Relaxed surfaces of Ti2Mo5S13 (P63/m)

Miller indices refer to the conventional cell with roughly a = 11.7 Å, c = 12.1 Å. A slab's termination, or an adsorbate's site, needn't be the most stable one. Unless it was free, the lattice is the bulk crystal's, which may come from another functional.

A (0001) slab (20 Mo, 52 S and 8 Ti atoms), relaxed in r2SCAN with the first 41 atoms held:
80
Lattice="11.6699 0 0 -5.8349 10.1064 0 0 0 25.4238" pbc="T T F"
Ti 0 0 6.715
S 1.921 0.561 7.639
S 10.223 1.383 7.639
S 7.152 2.065 7.621
S 4.048 2.88 7.621
S 0.883 3.642 7.616
S -2.25 4.441 7.621
S 6.305 5.161 7.621
S 3.114 5.938 7.621
S 0 6.738 7.627
S -3.122 7.521 7.616
S 5.36 8.162 7.639
S 2.239 9.05 7.616
S -0.864 9.834 7.621
Mo 6.748 0.236 9.158
Ti 3.65 1.058 9.158
Mo 0.445 1.829 9.158
Ti 8.929 2.632 9.158
Mo 5.835 3.369 9.158
Mo 2.666 4.145 9.158
Mo -0.454 4.935 9.158
Mo 8.092 5.726 9.158
Ti 4.926 6.416 9.158
Mo 1.787 7.246 9.158
Mo -1.334 8.031 9.158
Mo -4.474 8.806 9.158
Mo 4.029 9.578 9.158
S 1.829 0.533 10.707
S 10.294 1.317 10.707
S 7.159 2.063 10.682
S 4.042 2.875 10.682
S 0.88 3.633 10.68
S -2.248 4.434 10.686
S 6.303 5.168 10.682
S 3.119 5.943 10.686
S 0 6.738 10.688
S -3.129 7.527 10.68
S 5.382 8.256 10.707
S 2.248 9.052 10.68
S -0.871 9.836 10.686
Ti 0 0 12.216
S 0.457 1.863 13.679
S -4.45 8.779 13.679
S 3.993 9.571 13.679
S 6.707 0.284 13.784
S 3.609 1.063 13.751
S 8.945 2.593 13.751
S 5.835 3.369 13.78
S 2.727 4.156 13.784
S -0.488 4.95 13.786
S 8.071 5.666 13.784
S 4.952 6.45 13.751
S 1.792 7.209 13.786
S -1.304 8.054 13.786
Mo 1.795 0.523 15.222
Mo 10.32 1.294 15.222
Mo 5.39 8.29 15.222
Mo 7.175 2.086 15.303
Mo 4.054 2.85 15.303
Ti 0.903 3.664 15.293
Mo -2.27 4.366 15.299
Mo 6.276 5.171 15.303
Mo 3.189 5.958 15.299
Mo 0 6.738 15.306
Ti -3.114 7.492 15.293
Ti 2.21 9.057 15.293
Mo -0.919 9.89 15.299
S 0.444 1.804 16.741
S -4.495 8.82 16.741
S 4.051 9.589 16.741
S 6.715 0.273 16.829
S 3.538 1.04 16.816
S 9 2.544 16.816
S 5.835 3.369 16.846
S 2.714 4.154 16.829
S -0.477 4.929 16.826
S 8.076 5.679 16.829
S 4.967 6.522 16.816
S 1.805 7.229 16.826
S -1.328 8.055 16.826

A (0001) slab with H added as an adsorbate (1 H, 20 Mo, 52 S and 8 Ti atoms), relaxed in r2SCAN with the first 53 atoms held:
81
Lattice="11.6699 0 0 -5.8349 10.1064 0 0 0 25.4238" pbc="T T F"
S 6.709 0.277 6.119
S 3.562 1.048 6.114
S 8.982 2.561 6.114
S 5.835 3.369 6.111
S 2.72 4.158 6.119
S -0.478 4.939 6.123
S 8.076 5.672 6.119
S 4.961 6.498 6.114
S 1.797 7.224 6.123
S -1.319 8.051 6.123
S 0.447 1.819 6.158
S -4.483 8.809 6.158
S 4.036 9.584 6.158
Mo 7.171 2.082 7.649
Mo 4.053 2.855 7.649
Ti 0.907 3.671 7.64
Mo 6.281 5.169 7.649
Ti -3.11 7.486 7.64
Ti 2.203 9.057 7.64
Mo 1.795 0.523 7.669
Mo 10.319 1.293 7.669
Mo -2.264 4.37 7.651
Mo 3.182 5.96 7.651
Mo 0 6.738 7.655
Mo 5.391 8.291 7.669
Mo -0.918 9.882 7.651
S 6.706 0.27 9.177
S 3.587 1.054 9.171
S 0.453 1.85 9.198
S 8.964 2.579 9.171
S 5.835 3.369 9.179
S 2.716 4.163 9.177
S -0.468 4.938 9.172
S 8.083 5.673 9.177
S 4.955 6.473 9.171
S 1.793 7.232 9.172
S -1.324 8.043 9.172
S -4.459 8.789 9.198
S 4.006 9.573 9.198
Ti 0 0 10.707
S 1.829 0.533 12.216
S 10.294 1.317 12.216
S 7.159 2.063 12.242
S 4.042 2.875 12.242
S 0.88 3.633 12.244
S -2.248 4.434 12.237
S 6.303 5.168 12.242
S 3.119 5.943 12.237
S 0 6.738 12.235
S -3.129 7.527 12.244
S 5.382 8.256 12.216
S 2.248 9.052 12.244
S -0.871 9.836 12.237
Mo 6.755 0.234 13.771
Ti 3.685 1.066 13.761
Mo 0.444 1.829 13.776
Ti 8.904 2.658 13.761
Mo 5.835 3.369 13.769
Mo 2.661 4.139 13.771
Mo -0.448 4.932 13.771
Mo 8.09 5.732 13.771
Ti 4.915 6.381 13.761
Mo 1.788 7.252 13.771
Mo -1.339 8.028 13.771
Mo -4.473 8.807 13.776
Mo 4.029 9.576 13.776
S 1.905 0.557 15.293
S 10.234 1.372 15.293
S 7.148 2.068 15.306
S 4.051 2.882 15.306
S 0.882 3.638 15.311
S -2.252 4.446 15.307
S 6.305 5.157 15.306
S 3.11 5.933 15.307
S 0 6.738 15.303
S -3.125 7.524 15.311
S 5.365 8.177 15.293
S 2.244 9.051 15.311
S -0.858 9.833 15.307
Ti -0.001 0 16.354
H 5.823 10.103 18.069

A (0001) slab with H added as an adsorbate (1 H, 20 Mo, 52 S and 8 Ti atoms), relaxed in r2SCAN with the first 41 atoms held:
81
Lattice="11.6699 0 0 -5.8349 10.1064 0 0 0 25.4238" pbc="T T F"
Ti 0 0 6.715
S 1.921 0.561 7.639
S 10.223 1.383 7.639
S 7.152 2.065 7.621
S 4.048 2.88 7.621
S 0.883 3.642 7.616
S -2.25 4.441 7.621
S 6.305 5.161 7.621
S 3.114 5.938 7.621
S 0 6.738 7.627
S -3.122 7.521 7.616
S 5.36 8.162 7.639
S 2.239 9.05 7.616
S -0.864 9.834 7.621
Mo 6.748 0.236 9.158
Ti 3.65 1.058 9.158
Mo 0.445 1.829 9.158
Ti 8.929 2.632 9.158
Mo 5.835 3.369 9.158
Mo 2.666 4.145 9.158
Mo -0.454 4.935 9.158
Mo 8.092 5.726 9.158
Ti 4.926 6.416 9.158
Mo 1.787 7.246 9.158
Mo -1.334 8.031 9.158
Mo -4.474 8.806 9.158
Mo 4.029 9.578 9.158
S 1.829 0.533 10.707
S 10.294 1.317 10.707
S 7.159 2.063 10.682
S 4.042 2.875 10.682
S 0.88 3.633 10.68
S -2.248 4.434 10.686
S 6.303 5.168 10.682
S 3.119 5.943 10.686
S 0 6.738 10.688
S -3.129 7.527 10.68
S 5.382 8.256 10.707
S 2.248 9.052 10.68
S -0.871 9.836 10.686
Ti 0 0 12.216
S 3.609 1.045 13.747
S 0.452 1.862 13.676
S 4.966 6.432 13.743
S -4.46 8.77 13.679
S 3.983 9.566 13.662
S 6.701 0.285 13.762
S 8.944 2.597 13.751
S 5.836 3.354 13.774
S 2.735 4.139 13.773
S -0.488 4.934 13.769
S 8.067 5.659 13.772
S -1.335 8.043 13.768
S 1.785 7.216 13.86
Mo 1.787 0.519 15.214
Mo 10.315 1.281 15.215
Mo 5.376 8.283 15.214
Mo 7.175 2.078 15.297
Mo 4.054 2.829 15.3
Ti 0.904 3.67 15.282
Mo -2.265 4.376 15.295
Mo 6.282 5.154 15.3
Mo 3.237 5.903 15.298
Mo -0.086 6.713 15.303
Ti -3.121 7.472 15.285
Ti 2.223 9.136 15.276
Mo -0.918 9.863 15.289
S 0.44 1.803 16.734
S 1.797 7.226 16.718
S -4.509 8.815 16.731
S 6.713 0.271 16.832
S 3.541 1.018 16.806
S 8.998 2.547 16.804
S 5.839 3.351 16.842
S 2.721 4.127 16.832
S -0.481 4.905 16.834
S 8.07 5.674 16.831
S 4.99 6.505 16.815
S -1.365 8.05 16.834
S 4.052 9.591 16.754
H 1.767 7.088 18.062

A (0001) slab with S added as an adsorbate (20 Mo, 53 S and 8 Ti atoms), relaxed in r2SCAN with the first 53 atoms held:
81
Lattice="11.6699 0 0 -5.8349 10.1064 0 0 0 25.4238" pbc="T T F"
S 6.709 0.277 6.119
S 3.562 1.048 6.114
S 8.982 2.561 6.114
S 5.835 3.369 6.111
S 2.72 4.158 6.119
S -0.478 4.939 6.123
S 8.076 5.672 6.119
S 4.961 6.498 6.114
S 1.797 7.224 6.123
S -1.319 8.051 6.123
S 0.447 1.819 6.158
S -4.483 8.809 6.158
S 4.036 9.584 6.158
Mo 7.171 2.082 7.649
Mo 4.053 2.855 7.649
Ti 0.907 3.671 7.64
Mo 6.281 5.169 7.649
Ti -3.11 7.486 7.64
Ti 2.203 9.057 7.64
Mo 1.795 0.523 7.669
Mo 10.319 1.293 7.669
Mo -2.264 4.37 7.651
Mo 3.182 5.96 7.651
Mo 0 6.738 7.655
Mo 5.391 8.291 7.669
Mo -0.918 9.882 7.651
S 6.706 0.27 9.177
S 3.587 1.054 9.171
S 0.453 1.85 9.198
S 8.964 2.579 9.171
S 5.835 3.369 9.179
S 2.716 4.163 9.177
S -0.468 4.938 9.172
S 8.083 5.673 9.177
S 4.955 6.473 9.171
S 1.793 7.232 9.172
S -1.324 8.043 9.172
S -4.459 8.789 9.198
S 4.006 9.573 9.198
Ti 0 0 10.707
S 1.829 0.533 12.216
S 10.294 1.317 12.216
S 7.159 2.063 12.242
S 4.042 2.875 12.242
S 0.88 3.633 12.244
S -2.248 4.434 12.237
S 6.303 5.168 12.242
S 3.119 5.943 12.237
S 0 6.738 12.235
S -3.129 7.527 12.244
S 5.382 8.256 12.216
S 2.248 9.052 12.244
S -0.871 9.836 12.237
Mo 6.754 0.231 13.766
Ti 3.668 1.06 13.764
Mo 0.446 1.83 13.764
Ti 8.918 2.646 13.764
Mo 5.835 3.369 13.763
Mo 2.658 4.142 13.766
Mo -0.45 4.936 13.768
Mo 8.093 5.734 13.766
Ti 4.919 6.4 13.764
Mo 1.785 7.249 13.768
Mo -1.335 8.028 13.768
Mo -4.473 8.805 13.764
Mo 4.027 9.578 13.764
S 1.891 0.551 15.29
S 10.248 1.362 15.289
S 7.149 2.064 15.298
S 4.048 2.884 15.298
S 0.88 3.634 15.303
S -2.25 4.444 15.303
S 6.308 5.159 15.299
S 3.111 5.936 15.303
S 0 6.738 15.306
S -3.127 7.528 15.303
S 5.367 8.194 15.289
S 2.248 9.051 15.303
S -0.862 9.833 15.303
Ti 11.668 -0.001 16.515
S 5.821 10.102 18.585

A (0001) slab (20 Mo, 52 S and 8 Ti atoms), relaxed in r2SCAN with the first 53 atoms held:
80
Lattice="11.6699 0 0 -5.8349 10.1064 0 0 0 25.4238" pbc="T T F"
S 6.709 0.277 6.119
S 3.562 1.048 6.114
S 8.982 2.561 6.114
S 5.835 3.369 6.111
S 2.72 4.158 6.119
S -0.478 4.939 6.123
S 8.076 5.672 6.119
S 4.961 6.498 6.114
S 1.797 7.224 6.123
S -1.319 8.051 6.123
S 0.447 1.819 6.158
S -4.483 8.809 6.158
S 4.036 9.584 6.158
Mo 7.171 2.082 7.649
Mo 4.053 2.855 7.649
Ti 0.907 3.671 7.64
Mo 6.281 5.169 7.649
Ti -3.11 7.486 7.64
Ti 2.203 9.057 7.64
Mo 1.795 0.523 7.669
Mo 10.319 1.293 7.669
Mo -2.264 4.37 7.651
Mo 3.182 5.96 7.651
Mo 0 6.738 7.655
Mo 5.391 8.291 7.669
Mo -0.918 9.882 7.651
S 6.706 0.27 9.177
S 3.587 1.054 9.171
S 0.453 1.85 9.198
S 8.964 2.579 9.171
S 5.835 3.369 9.179
S 2.716 4.163 9.177
S -0.468 4.938 9.172
S 8.083 5.673 9.177
S 4.955 6.473 9.171
S 1.793 7.232 9.172
S -1.324 8.043 9.172
S -4.459 8.789 9.198
S 4.006 9.573 9.198
Ti 0 0 10.707
S 1.829 0.533 12.216
S 10.294 1.317 12.216
S 7.159 2.063 12.242
S 4.042 2.875 12.242
S 0.88 3.633 12.244
S -2.248 4.434 12.237
S 6.303 5.168 12.242
S 3.119 5.943 12.237
S 0 6.738 12.235
S -3.129 7.527 12.244
S 5.382 8.256 12.216
S 2.248 9.052 12.244
S -0.871 9.836 12.237
Mo 6.755 0.233 13.776
Ti 3.709 1.074 13.758
Mo 0.441 1.824 13.791
Ti 8.886 2.675 13.758
Mo 5.835 3.369 13.775
Mo 2.659 4.14 13.776
Mo -0.444 4.93 13.774
Mo 8.09 5.734 13.776
Ti 4.91 6.358 13.758
Mo 1.788 7.257 13.774
Mo -1.344 8.026 13.774
Mo -4.476 8.813 13.791
Mo 4.035 9.576 13.791
S 1.939 0.569 15.281
S 10.207 1.395 15.281
S 7.145 2.069 15.313
S 4.055 2.884 15.313
S 0.882 3.637 15.324
S -2.251 4.452 15.311
S 6.305 5.153 15.313
S 3.104 5.931 15.311
S 0 6.738 15.302
S -3.126 7.524 15.324
S 5.358 8.142 15.281
S 2.244 9.052 15.324
S -0.854 9.83 15.311
Ti 0 0 16.186
